Relaxed structures: P-3m1 SnSe2(0001) on Pnma BaI2(001)

7 cells of SnSe2(0001) on 2 of BaI2(001), with [1-540] along [1-10]; the film is strained by +4.2% and +1.2% in the plane and −2.4% along its normal. The learned potential PET-MAD placed the film on the substrate, for up to three pairs of terminations. DFT then relaxed up to 6 Å on each side of the interface, with the rest of the substrate held and the rest of the film rigid, and the same atoms of each slab alone.

The interface (16 Ba, 32 I, 56 Se and 28 Sn atoms), relaxed in r2SCAN+rVV10:
132
Lattice="5.2851 8.8954 0 -5.2851 8.8954 0 0 0 57.6" pbc="T T F"
I -1.33 8.767 7.004
I 3.955 8.767 7.004
I 1.316 3.152 7.811
I 1.316 12.047 7.811
Ba -3.974 6.72 7.861
Ba 1.312 6.72 7.861
I -1.331 5.596 9.668
I -1.331 14.492 9.668
Ba -1.334 11.037 9.964
Ba 3.952 11.037 9.964
I -3.967 8.65 10.71
I 1.318 8.65 10.71
I 1.321 4.21 12.403
I 1.321 13.105 12.403
Ba -1.321 6.655 12.919
Ba -1.321 15.551 12.919
I -1.321 10.17 13.452
I 3.964 10.17 13.452
I -3.964 7.62 14.947
I 1.321 7.62 14.947
Ba 1.321 2.24 15.48
Ba 1.321 11.135 15.48
I -1.321 4.686 15.996
I -1.321 13.581 15.996
I -1.321 9.133 17.751
I 3.964 9.133 17.751
Ba -3.964 6.688 18.267
Ba 1.321 6.688 18.267
I 1.321 3.173 18.8
I 1.321 12.068 18.8
I -1.321 5.723 20.296
I -1.321 14.618 20.296
Ba -1.321 11.103 20.828
Ba 3.964 11.103 20.828
I -3.964 8.657 21.344
I 1.321 8.657 21.344
I 1.306 4.133 23.026
I 1.32 13.045 23.042
Ba -1.335 6.62 23.668
Ba -1.349 15.497 23.69
I -1.318 10.041 24.11
I 3.952 10.027 24.123
I -3.964 7.507 25.915
I 1.268 7.573 25.869
Ba -3.966 11.034 26.014
Ba 1.325 11.115 26.032
I -1.258 4.421 26.442
I -1.375 13.265 26.421
Se 1.619 4.146 29.344
Se -1.374 6.756 29.334
Se -0.569 10.519 29.338
Se 2.45 8.012 29.394
Se -4.403 9.319 29.36
Se 3.086 11.721 29.416
Se 0.191 14.402 29.365
Sn -1.345 12.664 30.841
Sn -2.9 5.046 30.908
Sn 0.885 6.316 30.863
Sn -2.112 8.832 30.89
Sn -0.628 16.463 30.948
Sn 0.175 2.477 30.951
Sn 1.673 10.102 31.003
Se -0.63 4.618 32.421
Se 3.129 5.842 32.42
Se -2.81 10.96 32.42
Se -3.63 7.181 32.459
Se 0.147 8.405 32.463
Se 3.969 9.684 32.513
Se 0.861 12.262 32.462
Se 1.671 4.182 35.406
Se -1.35 6.724 35.406
Se 2.426 7.994 35.406
Se -4.37 9.265 35.406
Se -0.594 10.536 35.406
Se 3.181 11.807 35.406
Se 0.161 14.348 35.406
Sn 0.164 2.485 36.949
Sn -2.856 5.026 36.949
Sn 0.919 6.297 36.949
Sn -2.101 8.838 36.949
Sn 1.674 10.109 36.949
Sn -1.346 12.651 36.949
Sn -0.591 16.463 36.949
Se -0.585 4.601 38.488
Se 3.19 5.872 38.488
Se -3.605 7.142 38.488
Se 0.17 8.413 38.488
Se 3.945 9.684 38.488
Se -2.85 10.955 38.488
Se 0.925 12.225 38.488
Se 1.671 4.182 41.476
Se -1.35 6.724 41.476
Se 2.426 7.994 41.476
Se -4.37 9.265 41.476
Se -0.594 10.536 41.476
Se 3.181 11.807 41.476
Se 0.161 14.348 41.476
Sn 0.164 2.485 43.019
Sn -2.856 5.026 43.019
Sn 0.919 6.297 43.019
Sn -2.101 8.838 43.019
Sn 1.674 10.109 43.019
Sn -1.346 12.651 43.019
Sn -0.591 16.463 43.019
Se -0.585 4.601 44.558
Se 3.19 5.872 44.558
Se -3.605 7.142 44.558
Se 0.17 8.413 44.558
Se 3.945 9.684 44.558
Se -2.85 10.955 44.558
Se 0.925 12.225 44.558
Se 1.687 4.173 47.511
Se -1.333 6.715 47.511
Se 2.442 7.986 47.511
Se -4.353 9.257 47.511
Se -0.578 10.527 47.511
Se 3.197 11.798 47.511
Se 0.177 14.34 47.511
Sn 0.186 2.474 49.052
Sn -2.835 5.016 49.052
Sn 0.941 6.287 49.052
Sn -2.08 8.828 49.052
Sn 1.696 10.099 49.052
Sn -1.325 12.641 49.052
Sn -0.57 16.453 49.052
Se -0.562 4.591 50.583
Se 3.213 5.861 50.583
Se -3.583 7.132 50.583
Se 0.193 8.403 50.583
Se 3.968 9.674 50.583
Se -2.827 10.944 50.583
Se 0.948 12.215 50.583

The strained slab of P-3m1 SnSe2(0001) alone (56 Se and 28 Sn atoms), relaxed in r2SCAN+rVV10:
84
Lattice="5.2851 8.8954 0 -5.2851 8.8954 0 0 0 34.56" pbc="T T F"
Se 1.637 4.202 6.68
Se -1.384 6.746 6.679
Se 2.393 8.018 6.679
Se -4.404 9.288 6.679
Se -0.629 10.558 6.68
Se 3.147 11.829 6.681
Se 0.127 14.37 6.68
Sn 0.139 2.504 8.214
Sn -2.881 5.046 8.213
Sn 0.894 6.316 8.212
Sn -2.126 8.857 8.213
Sn 1.649 10.128 8.213
Sn -1.371 12.669 8.213
Sn -0.616 16.482 8.213
Se -0.609 4.615 9.753
Se 3.166 5.885 9.752
Se -3.629 7.157 9.752
Se 0.146 8.427 9.753
Se 3.921 9.697 9.753
Se -2.873 10.968 9.754
Se 0.901 12.239 9.753
Se 1.655 4.18 12.704
Se -1.366 6.721 12.704
Se 2.409 7.992 12.704
Se -4.386 9.263 12.704
Se -0.611 10.533 12.704
Se 3.165 11.804 12.704
Se 0.144 14.346 12.704
Sn 0.148 2.482 14.246
Sn -2.872 5.024 14.246
Sn 0.903 6.295 14.246
Sn -2.117 8.836 14.246
Sn 1.658 10.107 14.246
Sn -1.362 12.648 14.246
Sn -0.607 16.461 14.246
Se -0.601 4.598 15.786
Se 3.174 5.869 15.786
Se -3.621 7.14 15.786
Se 0.154 8.411 15.786
Se 3.929 9.681 15.786
Se -2.866 10.952 15.786
Se 0.909 12.223 15.786
Se 1.655 4.18 18.774
Se -1.366 6.721 18.774
Se 2.409 7.992 18.774
Se -4.386 9.263 18.774
Se -0.611 10.533 18.774
Se 3.165 11.804 18.774
Se 0.144 14.346 18.774
Sn 0.148 2.482 20.316
Sn -2.872 5.024 20.316
Sn 0.903 6.295 20.316
Sn -2.117 8.836 20.316
Sn 1.658 10.107 20.316
Sn -1.362 12.648 20.316
Sn -0.607 16.461 20.316
Se -0.601 4.598 21.856
Se 3.174 5.869 21.856
Se -3.621 7.14 21.856
Se 0.154 8.411 21.856
Se 3.929 9.681 21.856
Se -2.866 10.952 21.856
Se 0.909 12.223 21.856
Se 1.671 4.171 24.809
Se -1.349 6.713 24.809
Se 2.426 7.983 24.809
Se -4.37 9.254 24.809
Se -0.594 10.525 24.809
Se 3.181 11.796 24.809
Se 0.161 14.337 24.809
Sn 0.169 2.472 26.35
Sn -2.851 5.014 26.35
Sn 0.924 6.285 26.35
Sn -2.096 8.826 26.35
Sn 1.679 10.097 26.35
Sn -1.341 12.638 26.35
Sn -0.586 16.451 26.35
Se -0.578 4.588 27.881
Se 3.197 5.859 27.881
Se -3.599 7.13 27.881
Se 0.177 8.401 27.881
Se 3.952 9.671 27.881
Se -2.844 10.942 27.881
Se 0.931 12.213 27.881
